Relaxed surfaces of GaAg3In8 (I4/mmm)

Miller indices refer to the conventional cell with roughly a = 6.6 Å, c = 13.3 Å. A slab's termination, or an adsorbate's site, needn't be the most stable one. Unless it was free, the lattice is the bulk crystal's, which may come from another functional.

A (112) slab (9 Ag, 3 Ga and 24 In atoms), relaxed in r2SCAN:
36
Lattice="8.1375 0 0 0 9.3513 0 0 0 23.981" pbc="T T F"
In 6.771 2.366 7.203
In 6.771 6.985 7.203
In 2.746 0 7.255
In 2.731 4.676 7.299
Ga 8.129 0 7.992
Ag 4.088 2.323 8.128
Ag 0.001 4.676 8.134
Ag 4.088 7.028 8.128
In 5.469 0 9.114
In 1.35 2.331 9.089
In 5.429 4.676 9.113
In 1.35 7.02 9.089
In 0.029 0 10.934
In 4.064 2.32 10.975
In 0.041 4.676 10.985
In 4.064 7.031 10.975
Ag 5.451 0 11.99
Ag 1.382 2.329 11.99
Ga 5.451 4.676 11.99
Ag 1.382 7.022 11.99
In 2.736 0 13.047
In 6.838 2.32 13.006
In 2.723 4.676 12.996
In 6.838 7.031 13.006
In 5.433 0 14.867
In 1.414 2.331 14.892
In 5.473 4.676 14.868
In 1.414 7.02 14.892
Ag 2.763 4.676 15.847
Ag 6.814 2.323 15.853
Ag 6.814 7.028 15.853
Ga 2.773 0 15.989
In 0.019 0 16.726
In 0.034 4.676 16.682
In 4.131 2.366 16.778
In 4.131 6.985 16.778

A (110) slab (9 Ag, 3 Ga and 24 In atoms), relaxed in r2SCAN with the first 12 atoms held:
36
Lattice="8.1375 0 0 -2.7645 7.6535 0 0 0 26.0971" pbc="T T F"
Ag 4.069 0 11.884
In 6.775 0.956 11.892
In 4.049 2.87 11.876
Ag -1.382 3.827 11.884
In 1.324 4.783 11.876
In -1.402 6.697 11.892
Ag 0 0 14.222
In 2.701 0.951 14.222
In -0.024 2.863 14.222
Ga 2.687 3.827 14.222
In 5.397 4.79 14.222
In 2.672 6.703 14.222
In 6.847 0.906 7.081
In 3.984 2.916 7.098
In 1.389 4.738 7.098
In -1.474 6.748 7.081
Ag 4.069 0 7.211
Ag -1.382 3.827 7.211
In 2.71 0.964 9.502
In -0.014 2.877 9.502
In 5.387 4.777 9.502
In 2.663 6.689 9.502
Ga 0 0 9.598
Ag 2.687 3.827 9.584
Ag 4.069 0 16.516
Ag -1.382 3.827 16.516
In 6.803 0.937 16.644
In 4.082 2.847 16.603
In 1.291 4.807 16.603
In -1.43 6.717 16.644
Ag 2.687 3.827 18.879
Ga 0 0 19
In 2.765 0.931 18.994
In -0.064 2.917 18.994
In 5.437 4.737 18.994
In 2.608 6.723 18.994

A (001) slab (6 Ag, 2 Ga and 16 In atoms), relaxed in r2SCAN with the first 10 atoms held:
24
Lattice="6.6123 0 0 0 6.6123 0 0 0 27.7203" pbc="T T F"
In 1.647 1.647 12.196
In 4.965 1.647 12.196
In 1.647 4.965 12.196
In 4.965 4.965 12.196
Ag 0 0 13.86
Ga 3.306 3.306 13.86
In 1.647 1.647 15.524
In 4.965 1.647 15.524
In 1.647 4.965 15.524
In 4.965 4.965 15.524
Ga 0 0 7.96
In 1.816 1.816 8.858
In 4.796 1.816 8.858
In 1.816 4.796 8.858
In 4.796 4.796 8.858
Ag 3.306 0 10.583
Ag 0 3.306 10.583
Ag 3.306 0 17.124
Ag 0 3.306 17.124
In 1.506 1.506 18.847
In 5.106 1.506 18.847
In 1.506 5.106 18.847
In 5.106 5.106 18.847
Ag 3.306 3.306 19.878

A (111) slab (15 Ag, 5 Ga and 40 In atoms), relaxed in r2SCAN with the first 20 atoms held:
60
Lattice="9.3513 0 0 -4.6756 14.1171 0 0 0 25.4369" pbc="T T F"
Ag 0 6.284 11.068
Ga 4.676 6.284 11.068
In 0 0.793 11.627
In 4.676 0.799 11.612
In -2.33 7.855 11.619
In 2.33 7.855 11.619
Ag 2.338 2.368 12.171
Ag 7.013 2.368 12.171
In 0 3.942 12.715
In 4.676 3.937 12.73
In -2.346 10.998 12.723
In 2.346 10.998 12.723
Ga 0 12.568 13.274
Ag 4.676 12.568 13.274
In 2.33 0.022 13.825
In 7.022 0.022 13.825
In 0 7.083 13.818
In 4.676 7.078 13.833
Ag -2.338 8.652 14.377
Ag 2.338 8.652 14.377
In 0 2.518 7.393
In 4.676 2.478 7.397
Ag 2.345 4.058 7.84
Ag 7.007 4.058 7.84
In 0 5.729 8.243
In 4.676 5.71 8.218
In -2.324 12.502 8.333
In 2.324 12.502 8.333
Ga 4.676 14.089 8.823
Ag 0 14.088 8.87
In 4.676 8.581 9.218
In 0 8.614 9.253
In 2.339 1.561 9.39
In 7.012 1.561 9.39
Ag -2.36 10.127 9.932
Ag 2.36 10.127 9.932
In 2.331 4.738 10.527
In 7.021 4.738 10.527
In 0 11.685 10.487
In 4.676 11.721 10.492
In 0 10.188 14.928
In 2.34 3.236 14.96
In 7.011 3.236 14.96
In 4.676 10.211 14.969
Ag 4.676 4.802 15.535
Ga 0 4.873 15.61
In 4.676 13.261 16.079
In 0 13.352 16.071
In 2.402 6.377 16.211
In 6.95 6.377 16.211
Ag 2.317 0.785 16.57
Ag 7.035 0.785 16.57
In 0 2.375 16.992
In 4.676 2.356 17.016
In -2.288 9.269 17.217
In 2.288 9.269 17.217
Ag 0 10.915 17.637
Ga 4.676 10.818 17.71
In -2.363 12.431 18.126
In 2.363 12.431 18.126
